Relaxed crystal structures

Cu2Hg3S4 (C2/c), relaxed in r2SCAN+rVV10:
{"group": "C2/c", "cell": {"a": 13.66, "b": 7.986, "c": 6.915, "beta": 90.14}, "sites": [["Cu", "8f", 0.2112, 0.1279, 0.083], ["Hg", "4e", 0, 0.0722, 0.25], ["Hg", "8f", 0.1103, 0.3655, 0.575], ["S", "8f", 0.1173, 0.3446, 0.9422], ["S", "8f", 0.1557, 0.0959, 0.3994]]}

Cu2Hg3S4 (Pbcn), relaxed in r2SCAN+rVV10:
{"group": "Pbcn", "cell": {"a": 10.541, "b": 6.024, "c": 12.366}, "sites": [["Hg", "4c", 0, 0.2865, 0.25], ["Hg", "8d", 0.0325, 0.7559, 0.4114], ["Cu", "8d", 0.2269, 0.2845, 0.525], ["S", "8d", 0.1653, 0.4452, 0.3703], ["S", "8d", 0.8582, 0.003, 0.376]]}
